Relaxed point defects in CaIn2P2 (R-3m)

Each is one defect in a periodic cell, named by the atoms that it adds and removes. Nearby atoms may have rearranged, and its site needn't be the most stable one. Unless it was free, the lattice is the bulk crystal's, which may come from another functional.

P in place of one In atom (Ca10In19P21, charge -3, atomic moments summing to 0.5 μB), relaxed in r2SCAN:
50
Lattice="4.0533 4.6803 8.7325 10.1331 -3.5102 0 6.0799 5.8504 -8.7325" pbc="T T T"
P 10.09 3.521 -6.928
P 14.18 3.536 -6.924
In 14.139 1.148 -5.768
In 8.094 4.738 -5.753
In 12.118 4.669 -5.77
In 6.032 1.205 -2.978
In 10.098 1.177 -2.973
In 14.185 1.173 -2.958
In 12.158 4.689 -2.953
In 10.155 8.233 -3.006
In 8.081 4.694 -2.947
In 16.17 4.691 -2.946
P 10.079 -1.165 -1.818
P 4.038 2.356 -1.796
P 8.07 2.369 -1.779
P 12.139 2.354 -1.8
P 6.063 5.865 -1.777
P 10.117 5.887 -1.799
P 18.221 5.908 -1.845
P 14.161 5.73 -1.624
Ca 12.064 -0.036 -0.083
Ca 10.135 -3.455 -0.03
Ca 3.992 0.025 -0.039
Ca 8.04 0.032 -0.015
Ca 10.153 3.522 -0.002
Ca 12.13 7.038 0.025
Ca 8.059 7.181 -0.029
Ca 16.202 7.03 0.05
Ca 14.232 3.46 0.172
Ca 6.076 3.667 0.265
P 13.906 1.136 1.645
P 8.294 4.942 1.583
P 5.979 1.105 1.758
P 1.985 1.202 1.813
P 9.99 1.225 1.812
P 12.195 4.717 1.804
P 16.246 4.727 1.77
P 10.157 8.277 1.789
In 12.095 2.345 2.923
In 4.042 2.469 2.917
In 10.197 5.917 2.943
In 10.103 -1.118 2.97
In 14.269 5.813 2.956
P 6.883 4.363 3.088
In 7.958 2.068 3.19
In 6.16 5.871 5.336
In 12.123 2.399 5.72
In 8.083 2.203 5.922
P 6.062 3.544 6.926
P 10.091 3.532 6.945
